Relaxed structures from a DFT study of these cases, among others:
- the reaction In(C2H5)2* + F* + C2H6(g) → In(C2H5)3* + HF(g) at a top In atom (originally bonded to 6 F) on InF3(01-12)
- the reaction In(C2H5)3* → In vacancy + In(C2H5)3(g) at a top In atom (originally bonded to 6 F) on InF3(01-12)
- the reaction In* + 3 F* → In vacancy + InF3(g) at a top In atom (originally bonded to 6 F) on InF3(01-12)
- the reaction In* + 3 F* + 3 C2H6(g) → In vacancy + In(C2H5)3(g) + 3 HF(g) at a top In atom (originally bonded to 6 F) on InF3(01-12)
- the vacancy left by removing a top In atom (originally bonded to 6 F) and 3 F on InF3(01-12)
- the etch reaction InF3(s) + 3 C2H6(g) → In(C2H5)3(g) + 3 HF(g) of bulk InF3 (R-3c)
- gaseous In(C2H5)3
- the reaction In(C2H5)2* + F* + Zn(C2H5)2(g) → In(C2H5)3* + ZnF(C2H5)(g) at a top In atom (originally bonded to 6 F) on InF3(01-12)

They can include metastable forms and reference structures, such as a clean host or a free molecule. Learned potentials proposed many of the starting structures, and made any amorphous part.

A slab (C6F69H15In24), relaxed in r2SCAN+rVV10 with the first 24 atoms held:
114
Lattice="11.4597 0 0 5.7299 10.2496 0 0 0 30" pbc="T T F"
F 4.925 1.24 6.003
F 10.655 1.24 6.003
F 7.801 6.435 6
F 13.531 6.436 6
F 10.554 8.828 6.565
F 16.284 8.828 6.565
F 7.689 9.105 6.56
F 13.419 9.105 6.56
F 5.389 3.709 6.727
F 11.118 3.709 6.727
F 2.524 3.971 6.723
F 8.254 3.971 6.723
In 0.406 0.037 7.272
In 6.136 0.037 7.272
F 1.966 1.437 7.312
F 7.696 1.437 7.312
In 3.796 2.465 7.317
In 9.526 2.465 7.317
In 6.662 5.218 7.319
In 12.392 5.218 7.319
F 4.825 6.239 7.313
F 10.555 6.239 7.314
In 9 7.645 7.278
In 14.73 7.645 7.277
F 13.247 6.756 8.445
F 4.699 0.953 8.471
F 10.544 1.068 8.512
F 7.583 6.702 8.47
F 9.634 8.351 9.139
F 15.332 8.442 9.081
F 6.809 9.576 9.104
F 12.49 9.566 9.119
F 9.457 3.395 9.177
F 6.609 4.336 9.193
F 12.333 4.321 9.204
F 3.685 3.228 9.259
F 5.837 6.841 10.445
F 8.694 0.941 10.486
F 14.475 5.907 10.523
F 11.589 6.779 10.624
F 5.941 1.77 10.712
F 8.786 5.963 10.707
F 2.943 0.897 10.791
F 11.647 1.775 10.883
In 15.481 7.654 11.007
In 9.744 2.614 11.085
In 12.676 5.086 11.125
In 6.9 5.186 11.097
In 9.815 7.698 11.128
In 6.88 10.215 11.072
In 12.673 10.247 11.084
In 4.118 2.563 11.234
F 16.498 9.419 11.4
F 5.057 4.361 11.528
F 7.948 8.524 11.524
F 13.662 8.485 11.502
F 7.965 3.511 11.648
F 10.818 4.298 11.628
F 10.832 9.443 11.563
F 2.339 3.462 11.782
F 4.274 6.865 12.856
F 7.324 0.612 13.008
F 7.074 5.965 13.014
F 9.68 2.021 13.085
F 12.978 5.725 13.082
F 10.029 7.203 13.122
H 0.497 0.434 13.159
F 4.299 1.762 13.177
H 2.286 0.443 13.485
H 7.1 9.169 13.602
F 12.032 2.976 13.692
F 15.375 9.174 13.843
C 7.056 10.247 13.764
F 6.049 3.578 13.853
F 12.936 8.308 14.361
F 3.645 5.067 14.479
F 10.835 5.104 14.518
In 14.857 7.219 14.738
In 10.221 3.082 14.803
In 13.103 4.402 14.774
In 13.85 10.173 14.821
In 6.692 5.255 14.943
In 4.915 2.37 15.132
F 9.55 9.144 15.066
C 0.972 0.3 15.217
F 8.401 3.967 15.161
In 10.267 7.158 15.177
F 2.864 2.806 15.279
H 0.848 1.365 15.389
F 5.366 6.806 15.425
F 6.575 1.1 15.498
F 8.157 6.611 15.51
H 5.784 10.035 15.503
F 9.405 1.371 15.645
F 13.355 6.151 15.859
F 11.733 3.474 16.207
F 14.65 8.758 16.215
F 5.68 3.986 16.297
F 4.191 1.136 16.612
In 8.262 9.965 16.583
C 10.889 7.061 17.232
H 12.747 8.169 17.261
H 11.387 6.102 17.363
H 11.323 9.198 17.43
H 9.928 7.022 17.75
C 11.75 8.226 17.691
H 7.672 7.159 18.187
H 6.4 8.282 18.63
C 8.389 9.185 18.586
C 7.44 8.013 18.827
H 11.864 8.205 18.78
H 9.425 8.933 18.806
H 8.13 10.034 19.225
H 7.495 7.668 19.864

A slab (C6F69H15In24), relaxed in r2SCAN+rVV10 with the first 24 atoms held:
114
Lattice="11.4597 0 0 5.7299 10.2496 0 0 0 30" pbc="T T F"
F 4.925 1.24 6.003
F 10.655 1.24 6.003
F 7.801 6.435 6
F 13.531 6.436 6
F 10.554 8.828 6.565
F 16.284 8.828 6.565
F 7.689 9.105 6.56
F 13.419 9.105 6.56
F 5.389 3.709 6.727
F 11.118 3.709 6.727
F 2.524 3.971 6.723
F 8.254 3.971 6.723
In 0.406 0.037 7.272
In 6.136 0.037 7.272
F 1.966 1.437 7.312
F 7.696 1.437 7.312
In 3.796 2.465 7.317
In 9.526 2.465 7.317
In 6.662 5.218 7.319
In 12.392 5.218 7.319
F 4.825 6.239 7.313
F 10.555 6.239 7.314
In 9 7.645 7.278
In 14.73 7.645 7.277
F 4.722 0.98 8.49
F 10.565 1.092 8.528
F 7.605 6.685 8.495
F 13.261 6.741 8.461
F 9.65 8.395 9.108
F 15.344 8.391 9.12
F 6.769 9.547 9.119
F 12.516 9.561 9.117
F 3.689 3.292 9.229
F 9.425 3.384 9.193
F 6.608 4.338 9.202
F 12.306 4.335 9.223
F 8.752 0.884 10.532
F 14.469 5.897 10.592
F 5.852 6.834 10.558
F 2.941 0.891 10.689
F 6.015 1.818 10.669
F 11.625 6.777 10.727
F 8.828 5.957 10.753
F 11.653 1.748 10.961
In 6.956 0.018 11.075
In 4.135 2.544 11.142
In 9.762 2.591 11.084
In 6.931 5.157 11.102
In 15.476 7.632 11.063
In 9.834 7.728 11.061
In 6.898 10.188 11.087
In 12.684 5.039 11.162
F 5.068 4.349 11.534
F 16.549 9.341 11.536
F 10.821 9.501 11.464
F 7.975 8.502 11.553
F 13.692 8.528 11.582
F 8.002 3.5 11.682
F 10.834 4.259 11.664
F 2.348 3.412 11.752
F 4.389 1.653 13.028
F 7.178 5.945 13.042
F 4.111 6.785 12.976
F 7.234 0.607 13.052
F 9.637 1.975 13.11
F 10.069 7.563 13.134
F 12.911 5.681 13.178
H 1.094 0.205 13.307
F 6.151 3.561 13.746
F 12.022 3.018 13.874
H 7.35 8.866 13.93
F 15.472 9.384 13.927
H 8.475 10.241 13.932
C 7.444 9.937 14.114
F 10.364 5.048 14.242
F 13.088 8.313 14.434
F 3.15 3.506 14.649
In 10.154 3.016 14.82
In 15.083 7.53 14.846
In 8.078 0.02 14.862
In 4.914 2.383 14.936
In 6.789 5.165 14.93
In 12.901 4.603 14.962
In 10.225 6.985 15.054
F 5.529 6.797 15.314
F 8.32 3.789 15.392
C 1.185 0.099 15.461
F 6.525 1.141 15.578
H 1.149 1.186 15.565
F 8.289 6.475 15.57
F 14.401 5.832 15.747
H 5.922 9.941 15.656
F 9.439 1.339 15.75
F 11.894 6.252 15.934
F 9.949 8.698 16.043
F 3.802 1.235 16.115
F 5.58 4.012 16.173
F 11.564 3.603 16.279
F 14.657 8.94 16.335
In 8.26 9.805 17.141
H 6.733 7.527 17.183
H 9.022 6.719 18.014
C 7.238 7.958 18.046
H 4.084 1.166 18.654
C 8.249 7.061 18.709
H 6.513 8.388 18.739
C 3.641 0.207 18.92
H 10.18 9.73 19.027
H 7.781 6.154 19.116
H 8.753 7.556 19.542
H 1.986 1.032 20.07
C 2.784 0.293 20.172
H 8.04 9.589 20.417
H 3.38 0.584 21.043

A slab (C6F69H15In24), relaxed in r2SCAN+rVV10 with the first 24 atoms held:
114
Lattice="11.4597 0 0 5.7299 10.2496 0 0 0 30" pbc="T T F"
F 4.925 1.24 6.003
F 10.655 1.24 6.003
F 7.801 6.435 6
F 13.531 6.436 6
F 10.554 8.828 6.565
F 16.284 8.828 6.565
F 7.689 9.105 6.56
F 13.419 9.105 6.56
F 5.389 3.709 6.727
F 11.118 3.709 6.727
F 2.524 3.971 6.723
F 8.254 3.971 6.723
In 0.406 0.037 7.272
In 6.136 0.037 7.272
F 1.966 1.437 7.312
F 7.696 1.437 7.312
In 3.796 2.465 7.317
In 9.526 2.465 7.317
In 6.662 5.218 7.319
In 12.392 5.218 7.319
F 4.825 6.239 7.313
F 10.555 6.239 7.314
In 9 7.645 7.278
In 14.73 7.645 7.277
F 4.729 0.985 8.498
F 7.62 6.673 8.504
F 13.269 6.736 8.47
F 10.608 1.117 8.55
F 9.625 8.436 9.105
F 15.349 8.403 9.125
F 6.769 9.474 9.086
F 12.515 9.555 9.123
F 9.409 3.374 9.203
F 12.299 4.335 9.23
F 6.583 4.354 9.218
F 3.675 3.273 9.251
F 8.76 0.879 10.545
F 14.477 5.896 10.606
F 5.868 6.86 10.589
F 2.923 0.905 10.745
F 6.004 1.83 10.709
F 11.623 6.799 10.742
F 8.826 5.977 10.772
F 11.654 1.735 11.041
In 9.823 7.756 11.044
In 6.88 10.176 11.007
In 6.953 0.021 11.072
In 9.755 2.596 11.1
In 6.933 5.167 11.115
In 15.475 7.64 11.062
In 4.129 2.561 11.178
In 12.679 5.054 11.162
F 10.811 9.525 11.473
F 5.079 4.357 11.591
F 13.702 8.541 11.607
F 7.971 8.551 11.594
F 16.563 9.344 11.568
F 7.999 3.512 11.707
F 10.835 4.259 11.673
F 2.352 3.441 11.802
F 4.115 6.784 12.978
F 7.21 0.612 13.059
F 4.37 1.691 13.106
F 9.595 1.974 13.136
F 7.212 5.955 13.077
F 10.041 7.58 13.113
F 12.886 5.685 13.2
H 0.884 0.175 13.432
F 6.177 3.567 13.813
H 2.613 0.067 13.854
F 11.98 3.01 13.904
H 7.297 8.895 14.006
F 15.471 9.39 13.953
C 7.345 9.977 14.14
F 10.288 5.046 14.229
F 13.06 8.315 14.433
In 10.102 3.022 14.842
F 3.084 3.421 14.776
In 15.048 7.524 14.832
In 8.055 0.021 14.856
In 4.911 2.417 15.001
In 12.865 4.596 14.975
In 6.802 5.204 14.965
In 10.204 6.984 15.016
F 5.514 6.824 15.335
C 1.222 0.158 15.547
F 8.314 3.844 15.515
F 6.482 1.122 15.594
H 1.185 1.248 15.623
F 14.38 5.822 15.743
F 8.277 6.55 15.689
F 9.39 1.341 15.783
H 5.973 10.016 15.827
F 11.849 6.252 15.943
F 9.974 8.785 15.89
F 5.565 4.067 16.216
F 11.518 3.614 16.303
F 14.629 8.926 16.342
F 3.902 1.403 16.431
In 8.418 9.897 17.047
H 6.252 7.907 17.125
C 6.598 8.09 18.135
H 8.027 6.496 18.255
H 6.089 8.877 18.682
H 10.44 10.223 18.677
C 7.282 7.002 18.872
C 9.51 9.69 18.888
H 9.753 8.631 18.991
H 6.556 6.23 19.168
H 7.761 7.352 19.787
H 2.875 1.052 20.043
C 8.821 10.235 20.132
H 7.875 9.728 20.335
H 9.45 10.108 21.018

A slab (C6F69H15In24), relaxed in r2SCAN+rVV10 with the first 24 atoms held:
114
Lattice="11.4597 0 0 5.7299 10.2496 0 0 0 30" pbc="T T F"
F 4.925 1.24 6.003
F 10.655 1.24 6.003
F 7.801 6.435 6
F 13.531 6.436 6
F 10.554 8.828 6.565
F 16.284 8.828 6.565
F 7.689 9.105 6.56
F 13.419 9.105 6.56
F 5.389 3.709 6.727
F 11.118 3.709 6.727
F 2.524 3.971 6.723
F 8.254 3.971 6.723
In 0.406 0.037 7.272
In 6.136 0.037 7.272
F 1.966 1.437 7.312
F 7.696 1.437 7.312
In 3.796 2.465 7.317
In 9.526 2.465 7.317
In 6.662 5.218 7.319
In 12.392 5.218 7.319
F 4.825 6.239 7.313
F 10.555 6.239 7.314
In 9 7.645 7.278
In 14.73 7.645 7.277
F 4.701 0.965 8.48
F 10.516 1.037 8.51
F 7.597 6.702 8.483
F 13.276 6.729 8.456
F 9.678 8.383 9.097
F 15.295 8.449 9.101
F 6.793 9.594 9.124
F 12.52 9.58 9.118
F 3.694 3.298 9.217
F 9.45 3.304 9.237
F 6.616 4.342 9.196
F 12.304 4.298 9.211
F 5.75 6.783 10.389
F 5.984 1.765 10.644
F 14.469 5.848 10.558
F 11.61 6.696 10.555
F 8.766 0.848 10.749
F 2.969 0.871 10.747
F 8.817 5.897 10.69
F 11.565 1.714 11.015
In 15.432 7.62 11.01
In 9.847 7.657 11.037
In 4.134 2.555 11.124
In 12.67 5.016 11.15
In 6.898 5.211 11.1
In 6.903 10.18 11.112
In 12.644 10.228 11.093
In 9.72 2.612 11.198
F 5.089 4.323 11.542
F 7.988 8.461 11.454
F 13.61 8.462 11.524
F 16.574 9.269 11.519
F 10.8 9.438 11.522
F 7.933 3.497 11.614
F 2.297 3.325 11.694
F 10.813 4.26 11.776
F 6.987 6.275 12.891
F 4.004 6.938 12.949
F 10.257 7.14 12.97
F 7.11 0.614 13.068
F 4.498 1.885 13.089
F 13.089 5.526 13.113
H 0.955 0.358 13.17
F 9.474 2.195 13.403
H 7.673 9.162 13.647
H 2.654 0.533 13.705
F 12.068 2.956 13.819
F 6.585 3.905 13.773
F 15.199 9.492 13.764
C 7.48 10.205 13.891
F 3.875 4.436 14.002
F 12.699 8.013 14.365
In 8.286 0.62 14.75
F 11.133 5.319 14.705
In 5.098 2.91 14.813
In 13.413 4.248 14.799
In 14.76 7.639 14.759
In 6.946 5.693 14.908
In 10.373 3.399 15.003
F 8.525 6.986 15.036
In 10.7 7.424 14.971
F 10.017 9.345 15.142
F 5.295 7.049 15.246
C 1.202 0.113 15.284
F 8.604 4.344 15.393
H 0.943 1.142 15.525
F 6.59 1.586 15.482
H 6.064 9.722 15.454
F 3.198 2.669 15.634
F 14 5.996 15.771
F 9.57 1.725 15.937
F 5.792 4.43 16.128
F 14.286 9.257 16.072
F 12.04 3.55 16.275
In 8.484 9.771 16.779
F 10.989 7.165 16.888
H 6.903 7.596 16.923
H 4.923 1.059 17.259
H 8.529 7.174 17.588
C 7.682 7.861 17.649
C 4.186 0.66 17.962
H 3.671 1.515 18.405
H 11.087 9.172 18.567
C 10.609 10.047 19.013
C 7.125 7.988 19.052
H 6.314 8.718 19.111
H 6.718 7.036 19.415
H 5.649 0.361 19.549
H 7.897 8.289 19.762
H 9.901 9.681 19.759

A slab (C6F69H15In24), relaxed in r2SCAN+rVV10 with the first 24 atoms held:
114
Lattice="11.4597 0 0 5.7299 10.2496 0 0 0 30" pbc="T T F"
F 4.925 1.24 6.003
F 10.655 1.24 6.003
F 7.801 6.435 6
F 13.531 6.436 6
F 10.554 8.828 6.565
F 16.284 8.828 6.565
F 7.689 9.105 6.56
F 13.419 9.105 6.56
F 5.389 3.709 6.727
F 11.118 3.709 6.727
F 2.524 3.971 6.723
F 8.254 3.971 6.723
In 0.406 0.037 7.272
In 6.136 0.037 7.272
F 1.966 1.437 7.312
F 7.696 1.437 7.312
In 3.796 2.465 7.317
In 9.526 2.465 7.317
In 6.662 5.218 7.319
In 12.392 5.218 7.319
F 4.825 6.239 7.313
F 10.555 6.239 7.314
In 9 7.645 7.278
In 14.73 7.645 7.277
F 4.704 0.969 8.483
F 10.516 1.039 8.511
F 7.592 6.705 8.482
F 13.273 6.731 8.458
F 9.684 8.374 9.102
F 15.303 8.439 9.108
F 6.789 9.588 9.123
F 12.517 9.573 9.119
F 3.693 3.301 9.216
F 9.456 3.314 9.232
F 6.613 4.338 9.192
F 12.307 4.305 9.214
F 5.773 6.793 10.415
F 5.997 1.759 10.648
F 14.482 5.856 10.563
F 11.63 6.713 10.607
F 8.767 0.845 10.721
F 8.832 5.895 10.674
F 2.98 0.864 10.752
F 11.591 1.715 10.99
In 15.448 7.624 11.022
In 9.849 7.656 11.047
In 4.147 2.551 11.116
In 6.915 5.205 11.092
In 6.909 10.177 11.108
In 12.657 10.222 11.095
In 9.736 2.604 11.18
In 12.686 5.014 11.151
F 7.983 8.452 11.45
F 5.101 4.321 11.54
F 16.571 9.284 11.544
F 10.816 9.427 11.537
F 7.947 3.497 11.605
F 13.63 8.465 11.551
F 2.318 3.329 11.699
F 10.832 4.257 11.764
F 7.046 6.239 12.902
F 4.05 6.915 12.958
F 10.168 7.154 13.009
F 7.122 0.598 13.08
F 4.497 1.866 13.081
F 13.111 5.528 13.119
H 0.984 0.281 13.193
F 9.516 2.172 13.326
H 2.671 0.6 13.693
H 7.822 9.176 13.657
F 12.092 2.894 13.784
F 6.566 3.855 13.765
F 15.18 9.43 13.824
C 7.551 10.202 13.901
F 3.869 4.421 14.027
F 12.706 7.998 14.405
F 11.112 5.246 14.631
In 8.18 0.462 14.826
In 5.078 2.873 14.816
In 13.383 4.207 14.785
In 14.776 7.551 14.778
In 10.353 3.313 14.93
In 6.955 5.629 14.899
In 10.692 7.341 14.997
F 8.488 6.953 15.175
F 10.11 9.295 15.183
C 1.287 0.074 15.303
F 5.318 6.978 15.286
F 8.607 4.294 15.358
H 0.938 1.079 15.539
F 6.516 1.502 15.511
H 6.213 9.611 15.493
F 3.167 2.632 15.62
F 13.975 5.936 15.791
F 9.506 1.65 15.869
F 5.811 4.368 16.135
F 14.296 9.135 16.145
F 11.989 3.485 16.237
In 8.623 9.894 16.782
F 11.043 6.976 16.881
H 7.009 7.767 17.341
H 11.826 9.781 17.31
H 4.668 1.659 17.528
H 8.722 7.352 17.698
C 7.915 8.067 17.877
C 4.383 0.706 17.98
C 11.327 10.069 18.237
H 11.055 9.135 18.732
H 6.337 0.325 18.867
H 3.874 0.959 18.914
C 7.677 8.326 19.348
H 6.905 9.081 19.518
H 8.587 8.664 19.849
H 7.35 7.419 19.87

A slab (C6F69H15In24), relaxed in r2SCAN+rVV10 with the first 24 atoms held:
114
Lattice="11.4597 0 0 5.7299 10.2496 0 0 0 30" pbc="T T F"
F 4.925 1.24 6.003
F 10.655 1.24 6.003
F 7.801 6.435 6
F 13.531 6.436 6
F 10.554 8.828 6.565
F 16.284 8.828 6.565
F 7.689 9.105 6.56
F 13.419 9.105 6.56
F 5.389 3.709 6.727
F 11.118 3.709 6.727
F 2.524 3.971 6.723
F 8.254 3.971 6.723
In 0.406 0.037 7.272
In 6.136 0.037 7.272
F 1.966 1.437 7.312
F 7.696 1.437 7.312
In 3.796 2.465 7.317
In 9.526 2.465 7.317
In 6.662 5.218 7.319
In 12.392 5.218 7.319
F 4.825 6.239 7.313
F 10.555 6.239 7.314
In 9 7.645 7.278
In 14.73 7.645 7.277
F 4.707 0.978 8.494
F 10.575 1.078 8.543
F 7.615 6.681 8.497
F 13.279 6.724 8.47
F 9.67 8.384 9.117
F 15.295 8.456 9.112
F 6.797 9.512 9.087
F 12.518 9.582 9.132
F 3.67 3.317 9.216
F 9.455 3.321 9.236
F 6.594 4.343 9.204
F 12.282 4.315 9.232
F 5.779 6.817 10.417
F 14.496 5.855 10.58
F 6.003 1.781 10.653
F 8.846 5.916 10.713
F 11.64 6.747 10.678
F 2.954 0.889 10.761
F 8.795 0.854 10.762
In 15.446 7.633 11.022
In 6.898 10.175 11.025
F 11.606 1.709 11.125
In 4.151 2.575 11.101
In 6.92 5.223 11.089
In 9.848 7.687 11.066
In 12.663 10.241 11.102
In 9.744 2.63 11.187
In 12.692 5.024 11.159
F 7.996 8.522 11.508
F 16.595 9.293 11.535
F 7.952 3.51 11.607
F 5.112 4.336 11.573
F 13.647 8.492 11.59
F 10.82 9.448 11.572
F 2.332 3.351 11.738
F 10.837 4.269 11.816
F 7.05 6.339 12.877
F 4.048 6.968 12.982
F 7.123 0.638 13.088
F 4.496 1.899 13.08
F 13.112 5.56 13.132
F 10.056 7.21 13.068
H 0.652 0.086 13.342
F 9.487 2.228 13.427
H 2.309 0.744 13.58
F 6.651 3.96 13.741
H 7.751 9.249 13.713
F 12.096 2.984 13.848
F 15.255 9.527 13.805
C 7.327 10.232 13.913
F 3.914 4.473 14.05
F 12.654 8.008 14.436
In 5.173 2.94 14.75
In 8.333 0.689 14.752
In 13.442 4.287 14.801
F 11.159 5.413 14.769
In 14.754 7.679 14.769
In 6.944 5.767 14.869
In 10.386 3.477 14.987
In 10.642 7.494 15.016
F 10.111 9.506 15.141
F 5.321 7.115 15.312
F 8.415 7.151 15.303
C 1.245 0.131 15.39
F 8.638 4.482 15.368
F 6.605 1.617 15.519
H 0.742 1.075 15.601
F 3.255 2.604 15.604
H 6.329 9.565 15.718
F 14.037 6.021 15.808
F 9.596 1.816 15.974
F 5.831 4.461 16.102
F 14.279 9.305 16.085
F 12.079 3.591 16.285
In 3.03 0.17 16.599
F 10.838 7.303 16.961
H 11.901 9.896 17.411
H 7.175 8.185 17.525
H 4.869 1.822 17.614
H 8.978 7.918 17.827
C 4.487 0.882 18.022
C 8.057 8.427 18.109
C 11.346 10.154 18.312
H 10.986 9.213 18.731
H 3.926 1.144 18.923
H 6.324 0.34 19.024
C 7.878 8.907 19.5
H 7.087 9.654 19.59
H 8.801 9.307 19.92
H 7.579 8.065 20.142

A slab (C6F69H15In24), relaxed in r2SCAN+rVV10 with the first 24 atoms held:
114
Lattice="11.4597 0 0 5.7299 10.2496 0 0 0 30" pbc="T T F"
F 4.925 1.24 6.003
F 10.655 1.24 6.003
F 7.801 6.435 6
F 13.531 6.436 6
F 10.554 8.828 6.565
F 16.284 8.828 6.565
F 7.689 9.105 6.56
F 13.419 9.105 6.56
F 5.389 3.709 6.727
F 11.118 3.709 6.727
F 2.524 3.971 6.723
F 8.254 3.971 6.723
In 0.406 0.037 7.272
In 6.136 0.037 7.272
F 1.966 1.437 7.312
F 7.696 1.437 7.312
In 3.796 2.465 7.317
In 9.526 2.465 7.317
In 6.662 5.218 7.319
In 12.392 5.218 7.319
F 4.825 6.239 7.313
F 10.555 6.239 7.314
In 9 7.645 7.278
In 14.73 7.645 7.277
F 4.703 0.964 8.467
F 10.424 0.983 8.471
F 7.571 6.705 8.473
F 13.324 6.68 8.486
F 9.531 3.507 9.1
F 15.381 8.313 9.136
F 12.429 9.497 9.105
F 6.809 9.623 9.134
F 3.704 3.282 9.245
F 6.656 4.299 9.173
F 12.324 4.34 9.214
F 9.618 8.346 9.154
F 8.596 0.987 10.296
F 11.749 1.822 10.469
F 5.899 6.81 10.555
F 3.052 0.86 10.73
F 5.931 1.758 10.674
F 8.857 5.972 10.655
F 11.568 6.739 10.667
F 14.54 5.896 10.771
In 9.855 2.539 10.885
In 12.676 10.244 11.041
In 1.199 0.072 11.121
In 7.002 5.142 11.054
In 12.683 5.068 11.139
In 15.555 7.667 11.141
In 4.114 2.579 11.204
In 9.803 7.718 11.15
F 13.675 8.479 11.427
F 16.559 9.451 11.445
F 8.163 3.51 11.563
F 5.208 4.285 11.552
F 10.87 9.392 11.63
F 2.278 3.376 11.734
F 10.944 4.097 11.744
F 7.992 8.606 11.669
F 9.792 1.509 12.662
F 7.063 0.602 13.002
F 0.961 0.964 13
F 7.422 5.753 13.03
F 4.633 7.111 13.05
F 4.346 1.785 13.148
F 10.132 6.996 13.125
F 12.896 5.617 13.151
F 6.751 3.134 13.646
F 14.859 9.281 13.668
F 3.954 4.292 13.785
H 8.521 9.789 13.821
In 10.919 1.698 14.351
F 9.817 3.649 14.351
F 12.209 8.494 14.523
H 10.035 9.381 14.533
In 7.969 4.523 14.579
In 5.044 2.812 14.844
C 8.961 9.467 14.766
F 12.438 3.009 14.859
In 13.697 4.735 14.876
In 13.395 10.185 14.866
In 4.52 8.078 14.96
H 8.493 8.487 14.975
In 10.709 7.178 15.101
F 16.945 10.062 15.153
F 9.03 1.449 15.325
F 14.698 6.447 15.444
F 9.021 6.001 15.533
F 6.188 7.202 15.495
F 6.103 1.135 15.579
F 11.986 5.645 15.668
H 3.665 1.063 15.843
C 3.021 0.175 15.92
F 6.438 4.081 15.91
H 1.983 0.51 15.959
F 3.458 3.46 16.082
F 14.505 9.031 16.198
F 10.7 8.04 16.9
H 7.318 7.703 17.573
In 9.281 9.531 17.905
H 9.272 6.316 18.448
H 6.022 0.18 18.464
C 7.861 7.979 18.48
H 4.892 1.497 18.702
C 5.072 0.444 18.941
C 8.524 6.756 19.111
H 7.133 8.425 19.163
H 7.789 5.974 19.335
H 9.031 7 20.047
C 5.153 0.237 20.453
H 11.103 9.448 20.706
H 4.214 0.494 20.948
H 5.935 0.854 20.908

A slab (C6F69H15In24), relaxed in r2SCAN+rVV10 with the first 24 atoms held:
114
Lattice="11.4597 0 0 5.7299 10.2496 0 0 0 30" pbc="T T F"
F 4.925 1.24 6.003
F 10.655 1.24 6.003
F 7.801 6.435 6
F 13.531 6.436 6
F 10.554 8.828 6.565
F 16.284 8.828 6.565
F 7.689 9.105 6.56
F 13.419 9.105 6.56
F 5.389 3.709 6.727
F 11.118 3.709 6.727
F 2.524 3.971 6.723
F 8.254 3.971 6.723
In 0.406 0.037 7.272
In 6.136 0.037 7.272
F 1.966 1.437 7.312
F 7.696 1.437 7.312
In 3.796 2.465 7.317
In 9.526 2.465 7.317
In 6.662 5.218 7.319
In 12.392 5.218 7.319
F 4.825 6.239 7.313
F 10.555 6.239 7.314
In 9 7.645 7.278
In 14.73 7.645 7.277
F 4.688 0.928 8.463
F 10.493 1.059 8.497
F 7.585 6.697 8.473
F 13.36 6.666 8.487
F 9.403 3.475 9.11
F 9.57 8.445 9.108
F 15.354 8.368 9.117
F 12.441 9.414 9.07
F 6.614 4.294 9.181
F 12.287 4.403 9.247
F 6.769 9.706 9.177
F 3.786 3.241 9.258
F 8.591 0.913 10.218
F 5.817 6.694 10.429
F 5.946 1.73 10.639
F 11.474 6.802 10.594
F 11.694 1.881 10.651
F 8.774 5.994 10.689
F 2.991 0.879 10.936
In 9.722 2.502 10.898
F 14.349 5.972 10.902
In 12.67 10.193 10.976
In 6.965 5.094 11.079
In 15.555 7.622 11.061
In 9.709 7.788 11.071
In 1.1 0.099 11.216
In 4.152 2.565 11.251
In 12.504 5.076 11.252
F 16.444 9.456 11.43
F 10.651 4.212 11.549
F 7.826 8.573 11.531
F 10.855 9.441 11.548
F 7.969 3.366 11.609
F 2.347 3.495 11.604
F 13.778 8.53 11.594
F 5.158 4.314 11.709
F 9.839 1.524 12.703
F 7.449 0.44 12.908
F 4.839 7.185 12.964
F 7.383 5.604 13.066
F 11.905 5.922 13.089
F 9.703 7.591 13.131
F 0.845 0.705 13.225
F 4.723 1.86 13.157
F 12.257 3.444 13.536
F 14.389 5.413 13.751
F 12.503 8.229 14.148
In 10.994 2.008 14.342
F 7.164 2.545 14.336
F 9.67 3.653 14.45
F 5.47 4.45 14.609
In 10.94 6.945 14.627
In 13.737 9.785 14.642
In 7.75 4.481 14.763
In 4.499 6.323 14.82
H 8.201 9.352 14.861
F 3.047 2.611 15.026
F 9.555 0.748 15.244
In 5.241 2.207 15.197
In 13.339 4.242 15.153
F 9.043 6.119 15.25
F 15.005 8.215 15.175
H 5.811 9.403 15.413
F 6.423 0.287 15.602
F 6.288 6.765 15.673
H 0.743 0.774 15.816
F 12.038 5.677 15.828
C 7.92 9.458 15.911
F 11.918 2.899 16.013
C 6.497 9.95 16.057
F 3.335 5.333 16.272
F 10.467 8.021 16.273
H 8.635 10.145 16.371
F 7.427 4.173 16.675
In 8.291 7.591 16.878
H 6.109 9.898 17.077
C 4.904 2.351 17.326
H 3.922 1.9 17.483
H 4.808 3.429 17.473
H 9.803 4.809 17.585
H 6.949 2.195 18.016
H 6.056 0.67 18.073
C 5.976 1.747 18.213
H 10.709 6.101 18.373
C 9.821 5.47 18.452
H 7.658 5.646 18.581
C 8.537 6.289 18.555
H 5.734 1.93 19.266
H 9.941 4.838 19.336
H 8.532 6.916 19.449
